Relaxed structures: Fm-3m Ag(111) on P63/mmc Sr(0001)

9 cells of Ag(111) on 4 of Sr(0001), with [01-1] along [11-20]; the film is strained by −1.3% and −1.3% in the plane and +1.1% along its normal. The learned potential PET-MAD placed the film on the substrate, for up to three pairs of terminations. DFT then relaxed up to 6 Å on each side of the interface, with the rest of the substrate held and the rest of the film rigid, and the same atoms of each slab alone.

The interface (Ag45Sr16), relaxed in r2SCAN+rVV10:
61
Lattice="8.5509 0 0 -4.2755 7.4053 0 0 0 35.84" pbc="T T F"
Sr 0.009 2.471 6.51
Sr 4.285 2.471 6.51
Sr -2.129 6.174 6.51
Sr 2.147 6.174 6.51
Sr 2.146 1.243 9.959
Sr 6.421 1.243 9.959
Sr 0.008 4.946 9.959
Sr 4.284 4.946 9.959
Sr 0.019 2.467 13.465
Sr 4.29 2.465 13.463
Sr -2.117 6.178 13.476
Sr 2.156 6.167 13.456
Sr 6.402 1.252 17.044
Sr 4.257 4.951 17.043
Sr 2.111 1.303 17.112
Sr -0.006 4.943 17.067
Ag 6.55 3.348 19.642
Ag 0.857 3.305 19.738
Ag 3.694 3.294 19.721
Ag 2.269 5.807 19.657
Ag 5.098 0.851 19.831
Ag 8.01 0.854 19.765
Ag 5.155 5.821 19.848
Ag -0.587 5.818 19.917
Ag 2.286 0.838 20.027
Ag 2.325 4.129 22.147
Ag 0.881 1.668 22.246
Ag 3.766 1.672 22.249
Ag 6.605 1.662 22.169
Ag -0.526 4.109 22.189
Ag 5.176 4.114 22.169
Ag 0.918 6.588 22.207
Ag 3.739 6.591 22.185
Ag -1.955 6.575 22.283
Ag -0.482 2.453 24.556
Ag 2.369 2.453 24.556
Ag 5.219 2.453 24.556
Ag -1.907 4.921 24.556
Ag 0.943 4.921 24.556
Ag 3.794 4.921 24.556
Ag -3.332 7.389 24.556
Ag -0.482 7.389 24.556
Ag 2.369 7.389 24.556
Ag 2.373 0.806 26.931
Ag 5.223 0.806 26.931
Ag 8.074 0.806 26.931
Ag 0.948 3.274 26.931
Ag 3.798 3.274 26.931
Ag 6.649 3.274 26.931
Ag -0.477 5.742 26.931
Ag 2.373 5.742 26.931
Ag 5.223 5.742 26.931
Ag 0.946 1.63 29.318
Ag 3.796 1.63 29.318
Ag 6.646 1.63 29.318
Ag -0.479 4.098 29.318
Ag 2.371 4.098 29.318
Ag 5.221 4.098 29.318
Ag -1.905 6.567 29.318
Ag 0.946 6.567 29.318
Ag 3.796 6.567 29.318

The strained slab of Fm-3m Ag(111) alone (Ag45), relaxed in r2SCAN+rVV10:
45
Lattice="8.5509 0 0 -4.2755 7.4053 0 0 0 23.04" pbc="T T F"
Ag 2.302 0.847 6.764
Ag 5.152 0.847 6.757
Ag 8.002 0.847 6.756
Ag 0.877 3.316 6.757
Ag 3.727 3.316 6.757
Ag 6.577 3.316 6.756
Ag -0.548 5.784 6.759
Ag 2.302 5.784 6.756
Ag 5.152 5.784 6.758
Ag 6.578 1.671 9.15
Ag -0.548 4.139 9.15
Ag 2.303 4.14 9.149
Ag 5.153 4.139 9.149
Ag 3.728 6.608 9.149
Ag 0.877 1.671 9.151
Ag 3.728 1.671 9.152
Ag -1.973 6.608 9.153
Ag 0.877 6.608 9.15
Ag 0.876 0.027 11.522
Ag 3.727 0.027 11.522
Ag 6.577 0.027 11.522
Ag -0.549 2.496 11.522
Ag 2.301 2.496 11.522
Ag 5.152 2.496 11.522
Ag -1.974 4.964 11.522
Ag 0.876 4.964 11.522
Ag 3.727 4.964 11.522
Ag 2.306 0.849 13.897
Ag 5.156 0.849 13.897
Ag 8.007 0.849 13.897
Ag 0.881 3.317 13.897
Ag 3.731 3.317 13.897
Ag 6.581 3.317 13.897
Ag -0.544 5.786 13.897
Ag 2.306 5.786 13.897
Ag 5.156 5.786 13.897
Ag 0.878 1.673 16.284
Ag 3.729 1.673 16.284
Ag 6.579 1.673 16.284
Ag -0.547 4.141 16.284
Ag 2.304 4.141 16.284
Ag 5.154 4.141 16.284
Ag -1.972 6.61 16.284
Ag 0.879 6.61 16.284
Ag 3.729 6.61 16.284
